Relaxed structures: Ge0.875Sn0.125/Si0.4375Ge0.5625 on Si0.4375Ge0.5625(001)

Each layer is strained to the substrate's lattice, and an alloy is one quasirandom cell.

Bulk Ge0.875Sn0.125, strained in its (001) plane (28 Ge and 4 Sn atoms), relaxed in r2SCAN+rVV10:
32
Lattice="7.856 0 0 0 7.856 0 0 0 11.8522" pbc="T T T"
Ge 0.02 0.007 0.742
Ge 0.032 3.926 0.756
Ge 3.899 3.984 0.866
Ge 3.913 7.799 0.851
Ge 1.931 3.94 2.242
Ge 5.926 3.956 2.223
Ge 1.933 7.842 2.25
Ge 5.928 7.823 2.226
Ge 1.882 1.98 3.607
Ge 5.978 1.962 3.626
Ge 1.951 5.871 3.702
Ge 5.91 5.887 3.728
Ge 0.033 1.984 5.131
Sn 3.903 1.977 5.147
Ge 0.021 5.872 5.154
Ge 3.911 5.861 5.168
Ge 0.098 7.853 6.528
Ge 0.023 3.933 6.621
Ge 3.807 7.769 6.641
Ge 3.917 3.992 6.734
Sn 5.917 0.049 8.057
Ge 5.933 3.907 8.077
Ge 1.915 7.816 8.141
Ge 1.934 3.96 8.155
Ge 1.886 1.958 9.54
Ge 5.989 2.059 9.61
Ge 1.939 5.891 9.667
Sn 5.888 5.827 9.756
Ge 0.026 1.981 11.114
Sn 3.921 1.976 11.118
Ge 0.098 5.884 11.219
Ge 3.809 5.881 11.239

A superlattice of the two layers (70 Ge, 21 Si and 5 Sn atoms), relaxed in r2SCAN:
96
Lattice="7.856 0 0 0 7.856 0 0 0 34.3994" pbc="T T T"
Ge 7.832 3.964 0.712
Ge 7.853 7.819 0.741
Ge 3.937 0.016 0.794
Ge 3.954 3.912 0.751
Ge 1.948 3.958 2.127
Ge 5.91 3.943 2.215
Ge 1.948 7.824 2.199
Ge 5.916 7.834 2.223
Ge 1.876 1.995 3.522
Ge 5.987 1.962 3.624
Ge 1.98 5.856 3.647
Ge 5.883 5.886 3.7
Ge 0.054 1.988 5.099
Sn 3.883 1.981 5.101
Ge 0.027 5.866 5.093
Ge 3.907 5.856 5.155
Ge 0.105 7.844 6.489
Ge 0.029 3.939 6.585
Ge 3.802 7.778 6.611
Ge 3.914 3.983 6.71
Sn 5.918 0.05 8.028
Ge 5.936 3.908 8.048
Ge 1.933 3.961 8.129
Ge 1.915 7.812 8.116
Ge 1.886 1.958 9.513
Ge 5.99 2.064 9.59
Ge 1.942 5.887 9.644
Sn 5.885 5.824 9.741
Ge 0.032 1.985 11.092
Sn 3.916 1.985 11.102
Ge 0.105 5.878 11.203
Ge 3.801 5.869 11.23
Ge 0.022 0.011 12.566
Ge 0.051 3.921 12.604
Ge 3.875 3.98 12.734
Ge 3.905 7.8 12.678
Ge 5.934 3.96 14.047
Ge 5.926 7.822 14.036
Ge 1.927 7.854 14.085
Ge 1.917 3.932 14.156
Ge 5.976 1.959 15.43
Ge 1.872 1.941 15.521
Ge 5.922 5.895 15.541
Ge 1.932 5.915 15.574
Ge 7.826 1.923 17.004
Sn 3.95 1.959 17.005
Ge 3.937 5.9 16.978
Ge 7.845 5.927 17.033
Si 7.82 0 18.448
Ge 7.847 3.921 18.418
Ge 3.933 4.026 18.513
Ge 3.963 7.758 18.53
Ge 1.933 3.964 19.894
Ge 5.92 3.968 19.906
Ge 1.916 7.82 19.862
Si 5.937 7.816 19.87
Ge 5.9 1.923 21.267
Ge 1.959 1.954 21.294
Si 1.908 5.902 21.289
Si 5.952 5.932 21.273
Ge 3.935 5.906 22.596
Si 7.85 1.931 22.675
Si 3.937 1.95 22.651
Si 7.853 5.927 22.659
Ge 3.959 3.912 24.024
Ge 7.827 3.934 24.006
Si 0.001 7.85 24.036
Ge 3.928 0.016 24.053
Ge 1.955 3.946 25.429
Si 5.904 3.947 25.425
Si 1.933 7.837 25.401
Si 5.924 7.837 25.399
Si 5.903 5.9 26.748
Ge 1.927 1.923 26.812
Ge 5.93 1.955 26.782
Si 1.955 5.93 26.776
Ge 3.936 5.91 28.128
Ge 3.937 1.949 28.19
Si 7.848 1.93 28.219
Ge 7.849 5.926 28.163
Si 7.828 0.014 29.588
Ge 0.002 3.912 29.561
Ge 3.928 3.945 29.573
Ge 3.96 7.841 29.615
Ge 5.898 3.949 30.999
Ge 1.961 3.95 31.007
Ge 1.932 7.835 30.984
Si 5.927 7.837 30.982
Ge 5.9 1.929 32.396
Ge 1.962 1.957 32.428
Si 1.94 5.899 32.388
Si 5.922 5.925 32.351
Ge 3.944 5.908 33.731
Si 7.845 5.9 33.708
Si 3.942 1.948 33.787
Si 7.848 1.956 33.798
